Relaxed surfaces of Ba2CaMoO6 (I4/m)

Miller indices refer to the conventional cell with roughly a = 5.9 Å, c = 8.4 Å. A slab's termination, or an adsorbate's site, needn't be the most stable one. Unless it was free, the lattice is the bulk crystal's, which may come from another functional.

A (110) slab (6 Ba, 3 Ca, 3 Mo and 18 O atoms), relaxed in r2SCAN+rVV10 with the first 10 atoms held:
30
Lattice="5.9179 0 0 -0.0409 5.9178 0 0 0 26.6291" pbc="T T F"
O 2.78 2.8 12.07
Ba 2.959 0 12.249
Ba -0.02 2.959 12.249
O 0.158 0.159 12.428
O 4.534 4.565 14.11
Mo 0 0 14.334
O 4.554 1.354 14.334
Ca 2.939 2.959 14.334
O 1.323 4.563 14.334
O 1.343 1.352 14.559
O 5.542 5.581 7.904
O 3.07 3.092 8.244
Ba 5.845 3.098 8.227
Ba 3.057 5.867 8.227
O 1.596 1.607 9.957
Ca 0.014 0.014 10.106
Mo 2.929 2.949 10.148
O 4.31 1.61 10.164
O 1.581 4.321 10.164
O 4.28 4.31 10.369
O 5.731 5.771 16.284
Ba 2.942 0.038 16.466
Ba 0.017 2.942 16.466
O 3.17 3.192 16.495
O 4.262 1.608 18.341
Mo 2.977 2.998 18.283
O 1.579 4.273 18.341
O 1.64 1.651 18.384
Ca 5.863 5.904 18.644
O 4.183 4.212 18.904

A (001) slab (6 Ba, 3 Ca, 3 Mo and 18 O atoms), relaxed in r2SCAN+rVV10 with the first 10 atoms held:
30
Lattice="5.8974 0 0 0 5.8974 0 0 0 26.4751" pbc="T T F"
O 2.949 2.949 12.099
Ba 2.949 0 12.277
Ba 0 2.949 12.277
O 0 0 12.454
Mo 0 0 14.376
O 4.391 1.189 14.376
O 1.189 1.507 14.376
Ca 2.949 2.949 14.376
O 4.709 4.391 14.376
O 1.507 4.709 14.376
O 0 0 7.886
Ba 2.949 0 8.196
Ba 0 2.949 8.196
O 2.949 2.949 8.24
Ca 0 0 10.106
O 1.796 1.415 10.173
O 4.483 1.796 10.173
Mo 2.949 2.949 10.161
O 1.415 4.102 10.173
O 4.102 4.483 10.173
O 0 0 16.345
Ba 2.949 0 16.548
Ba 0 2.949 16.548
O 2.949 2.949 16.539
Mo 2.949 2.949 18.338
O 1.652 1.614 18.548
O 4.283 1.652 18.548
O 1.614 4.246 18.548
O 4.246 4.283 18.548
Ca 0 0 18.727

A (101) slab (12 Ba, 6 Ca, 6 Mo and 36 O atoms), relaxed in r2SCAN+rVV10:
60
Lattice="5.9179 0 0 -0.0409 10.2264 0 0 0 30.2789" pbc="T T F"
Ca 5.86 10.184 8.119
O 4.055 9.597 9.049
O 0.227 1.771 9.171
O 3.238 6.993 9.195
O 1.345 9.02 9.182
O 4.531 4.019 9.27
O 1.351 4.289 9.345
Ba 0.002 6.633 9.327
Ba 2.974 1.84 9.431
Mo 0.024 3.412 10.248
Mo 2.948 8.462 10.212
O 4.446 7.935 11.324
O 4.663 2.432 11.419
O 1.716 7.541 11.37
O 2.767 10.06 11.372
O 1.429 2.676 11.468
O 5.771 4.946 11.454
Ba 2.971 5.058 11.486
Ba 0.051 0.026 11.595
Ca 2.992 1.67 12.767
Ca 0.01 6.812 12.751
Ba 0.029 3.398 13.881
Ba 2.964 8.495 13.898
O 4.527 0.616 14.04
O 3.163 3.562 14.003
O 1.54 5.742 14.045
O 4.234 6.059 14.046
O 0.202 8.681 13.988
O 1.309 0.937 14.08
Mo 2.979 5.09 15.139
Mo 0 10.203 15.139
O 1.725 4.121 16.233
O 4.419 4.438 16.234
O 4.65 9.242 16.198
O 1.432 9.563 16.239
O 5.757 1.498 16.291
O 2.796 6.617 16.276
Ba 2.994 1.684 16.381
Ba 0.012 6.782 16.398
Ca 0.031 3.368 17.528
Ca 2.966 8.51 17.512
Ba -0.01 10.153 18.683
Ba 2.988 5.121 18.793
O 0.188 5.233 18.825
O 4.529 7.503 18.811
O 3.192 0.119 18.907
O 4.242 2.638 18.909
O 1.296 7.748 18.86
O 1.513 2.244 18.955
Mo 0.017 6.767 20.031
Mo 3.01 1.718 20.066
Ba 2.985 8.34 20.848
O 4.608 5.89 20.933
Ba 0.039 3.547 20.951
O 1.428 6.16 21.009
O 4.614 1.159 21.097
O 2.721 3.187 21.083
O 5.731 8.408 21.108
O 1.904 0.583 21.23
Ca 0.058 10.222 22.16

A (001) slab (10 Ba, 5 Ca, 5 Mo and 30 O atoms), relaxed in r2SCAN+rVV10 with the first 20 atoms held:
50
Lattice="5.8974 0 0 0 5.8974 0 0 0 34.8732" pbc="T T F"
Mo 0 0 14.376
O 4.391 1.189 14.376
O 1.189 1.507 14.376
Ca 2.949 2.949 14.376
O 4.709 4.391 14.376
O 1.507 4.709 14.376
O 0 0 16.298
Ba 2.949 0 16.476
Ba 0 2.949 16.476
O 2.949 2.949 16.653
Ca 0 0 18.575
O 1.76 1.442 18.575
O 4.455 1.76 18.575
Mo 2.949 2.949 18.575
O 1.442 4.138 18.575
O 4.138 4.455 18.575
O 2.949 2.949 20.497
Ba 2.949 0 20.675
Ba 0 2.949 20.675
O 0 0 20.852
O 0 0 7.89
Ba 2.949 0 8.196
Ba 0 2.949 8.196
O 2.949 2.949 8.241
Ca 0 0 10.109
O 1.815 1.398 10.178
O 4.499 1.815 10.178
Mo 2.949 2.949 10.159
O 1.398 4.082 10.178
O 4.082 4.499 10.178
O 2.949 2.949 12.093
Ba 2.949 0 12.307
Ba 0 2.949 12.307
O 0 0 12.459
Ca 2.949 2.949 22.691
Mo 0 0 22.803
O 4.385 1.177 22.783
O 1.177 1.513 22.783
O 4.721 4.385 22.783
O 1.513 4.721 22.783
O 0 0 24.747
Ba 2.949 0 24.932
Ba 0 2.949 24.932
O 2.949 2.949 24.894
Mo 2.949 2.949 26.693
O 1.653 1.614 26.916
O 4.283 1.653 26.916
O 1.614 4.245 26.916
O 4.245 4.283 26.916
Ca 0 0 27.121

A (110) slab (10 Ba, 5 Ca, 5 Mo and 30 O atoms), relaxed in r2SCAN+rVV10 with the first 20 atoms held:
50
Lattice="5.9179 0 0 -0.0409 5.9178 0 0 0 34.9693" pbc="T T F"
O 4.534 4.565 14.11
Mo 0 0 14.334
O 4.554 1.354 14.334
Ca 2.939 2.959 14.334
O 1.323 4.563 14.334
O 1.343 1.352 14.559
O 5.719 5.758 16.24
Ba 2.959 0 16.419
Ba -0.02 2.959 16.419
O 3.097 3.118 16.599
O 1.596 1.607 18.28
Ca 0 0 18.504
O 4.302 1.605 18.504
Mo 2.939 2.959 18.504
O 1.575 4.313 18.504
O 4.282 4.311 18.729
O 2.78 2.8 20.41
Ba 2.959 0 20.59
Ba -0.02 2.959 20.59
O 0.158 0.159 20.769
O 5.55 5.589 7.91
O 3.08 3.101 8.25
Ba 5.853 3.105 8.236
Ba 3.065 5.874 8.236
O 1.603 1.614 9.96
Ca 0.02 0.02 10.111
O 4.319 1.619 10.172
Mo 2.935 2.956 10.151
O 1.589 4.33 10.172
O 4.287 4.317 10.38
O 2.784 2.804 12.071
Ba 2.962 0 12.274
Ba -0.021 2.962 12.274
O 0.156 0.157 12.433
O 4.54 4.572 22.459
Ca 2.938 2.958 22.6
O 4.558 1.353 22.67
O 1.321 4.567 22.67
Mo 5.875 5.916 22.699
O 1.346 1.356 22.911
O 5.734 5.774 24.629
Ba 2.941 0.033 24.801
Ba 0.012 2.941 24.801
O 3.139 3.161 24.796
Mo 2.974 2.995 26.584
O 1.635 1.647 26.692
O 4.259 1.612 26.688
O 1.582 4.27 26.688
Ca 5.867 5.907 26.984
O 4.2 4.229 27.146

A (100) slab (12 Ba, 6 Ca, 6 Mo and 36 O atoms), relaxed in r2SCAN+rVV10 with the first 22 atoms held:
60
Lattice="5.8974 0 0 0 8.3981 0 0 0 33.428" pbc="T T F"
O 1.189 4.199 13.733
O 1.76 0 13.797
O 4.391 4.199 14.051
Ca 0 0 15.24
Ba 2.949 2.1 15.24
O 0 2.277 15.24
Mo 0 4.199 15.24
O 0 6.121 15.24
Ba 2.949 6.299 15.24
O 1.507 4.199 16.429
O 4.138 0 16.682
O 4.709 4.199 16.746
O 1.442 0 17
Mo 2.949 0 18.188
O 2.949 1.922 18.188
Ba 0 2.1 18.188
Ca 2.949 4.199 18.188
Ba 0 6.299 18.188
O 2.949 6.476 18.188
O 4.455 0 19.377
O 1.189 4.199 19.631
O 1.76 0 19.695
O 2.229 0 8.286
O 4.715 4.199 8.257
Ca 0.282 0 9.192
Ba 3.069 2.02 9.275
Ba 3.069 6.378 9.275
O 0.143 2.303 9.526
O 0.143 6.095 9.526
Mo 5.86 4.199 9.611
O 1.812 4.199 10.108
O 4.237 0 10.818
O 1.461 0 11.137
O 4.896 4.199 11.132
Mo 2.97 0 12.253
O 2.972 1.926 12.273
Ca 2.908 4.199 12.258
O 2.972 6.472 12.273
Ba 0.01 1.978 12.386
Ba 0.01 6.42 12.386
O 4.432 0 13.53
O 4.414 4.199 19.898
Ba 2.939 2.221 21.042
Ba 2.939 6.177 21.042
Ca 0.041 0 21.17
O 5.874 2.273 21.155
Mo 5.876 4.199 21.175
O 5.874 6.125 21.155
O 3.95 0 22.296
O 1.487 4.199 22.291
O 4.609 4.199 22.61
O 1.137 0 23.32
Mo 2.986 0 23.817
O 2.806 1.896 23.902
O 2.806 6.502 23.902
Ba 5.777 2.179 24.153
Ca 2.666 4.199 24.236
Ba 5.777 6.219 24.153
O 0.72 4.199 25.142
O 4.131 0 25.171
